Relaxed surfaces of PtS2 (P-3m1)

Miller indices refer to the conventional cell with roughly a = 3.5 Å, c = 4.8 Å. A slab's termination, or an adsorbate's site, needn't be the most stable one. Unless it was free, the lattice is the bulk crystal's, which may come from another functional.

A (0001) slab (3 Pt and 6 S atoms), relaxed in r2SCAN+rVV10:
9
Lattice="3.5524 0 0 -1.7762 3.0765 0 0 0 26.9248" pbc="T T F"
S 1.776 1.025 7.07
Pt 0 0 8.307
S 0 2.051 9.527
S 1.776 1.025 12.236
Pt 0 0 13.462
S 0 2.051 14.689
S 1.776 1.025 17.398
Pt 0 0 18.618
S 0 2.051 19.855
